Relaxed crystal structures

LiGe2N3 (Imm2), relaxed in HSE06:
{"group": "Imm2", "cell": {"a": 3.08, "b": 9.453, "c": 4.509}, "sites": [["Li", "2a", 0, 0, 0], ["Ge", "4d", 0, 0.3374, 0.0147], ["N", "2b", 0, 0.5, 0.2191], ["N", "4d", 0, 0.1837, 0.2793]]}
